Relaxed surfaces of MnMo2S4 (C2/m)

Miller indices refer to the conventional cell with roughly a = 13.2 Å, b = 3.3 Å, c = 5.9 Å, beta = 113.0°. A slab's termination, or an adsorbate's site, needn't be the most stable one. Unless it was free, the lattice is the bulk crystal's, which may come from another functional.

A (20-1) slab (4 Mn, 8 Mo and 16 S atoms), relaxed in r2SCAN+rVV10:
28
Lattice="6.5792 0 0 -1.6542 6.9105 0 0 0 22.9091" pbc="T T F"
S 0.053 0.129 7.257
S 3.343 0.129 7.257
S 1.683 3.567 7.611
S 4.973 3.567 7.611
Mo 0.032 5.304 7.929
Mo 3.322 5.304 7.929
Mn 1.7 1.28 8.784
Mn 4.989 1.28 8.784
Mo 1.713 4.221 9.92
Mo 5.003 4.221 9.92
S 0.063 5.964 10.129
S 3.352 5.964 10.129
S 0.059 2.35 10.399
S 3.348 2.35 10.399
S 1.723 4.182 12.511
S 5.013 4.182 12.511
S 1.719 0.568 12.78
S 5.009 0.568 12.78
Mo 0.069 2.31 12.99
Mo 3.359 2.31 12.99
Mn 0.082 5.251 14.125
Mn 3.372 5.251 14.125
Mo 1.75 1.227 14.981
Mo 5.039 1.227 14.981
S 0.099 2.965 15.298
S 3.388 2.965 15.298
S 1.729 6.403 15.652
S 5.019 6.403 15.652

A (20-1) slab (8 Mn, 16 Mo and 32 S atoms), relaxed in r2SCAN+rVV10 with the first 28 atoms held:
56
Lattice="6.5792 0 0 -1.6542 6.9105 0 0 0 33.2934" pbc="T T F"
S 1.721 4.193 12.482
S 5.011 4.193 12.482
S 1.72 0.583 12.854
S 5.009 0.583 12.854
Mo 0.069 2.321 13.012
Mo 3.358 2.321 13.012
Mn 0.079 5.302 14.05
Mn 3.369 5.302 14.05
Mo 1.745 1.368 15.088
Mo 5.035 1.368 15.088
S 0.094 3.106 15.246
S 3.383 3.106 15.246
S 1.727 6.407 15.619
S 5.017 6.407 15.619
S 1.757 1.355 17.674
S 5.046 1.355 17.674
S 0.1 4.657 18.047
S 3.39 4.657 18.047
Mo 1.738 6.394 18.205
Mo 5.028 6.394 18.205
Mn 0.115 2.461 19.244
Mn 3.404 2.461 19.244
Mo 0.125 5.441 20.281
Mo 3.415 5.441 20.281
S 0.129 0.268 20.44
S 3.418 0.268 20.44
S 1.762 3.569 20.811
S 5.052 3.569 20.811
S 0.053 0.135 7.258
S 3.342 0.135 7.258
S 1.683 3.572 7.604
S 4.972 3.572 7.604
Mo 0.032 5.31 7.927
Mo 3.321 5.31 7.927
Mn 1.699 1.284 8.786
Mn 4.988 1.284 8.786
Mo 1.713 4.224 9.913
Mo 5.002 4.224 9.913
S 0.062 5.969 10.129
S 3.352 5.969 10.129
S 0.058 2.348 10.402
S 3.348 2.348 10.402
S 0.136 5.414 22.891
S 3.425 5.414 22.891
S 0.132 1.794 23.164
S 3.421 1.794 23.164
Mo 1.771 3.538 23.38
Mo 5.061 3.538 23.38
Mn -1.505 6.478 24.508
Mn 1.785 6.478 24.508
Mo 0.162 2.453 25.366
Mo 3.452 2.453 25.366
S 1.801 4.19 25.69
S 5.09 4.19 25.69
S 1.796 0.717 26.035
S 5.085 0.717 26.035
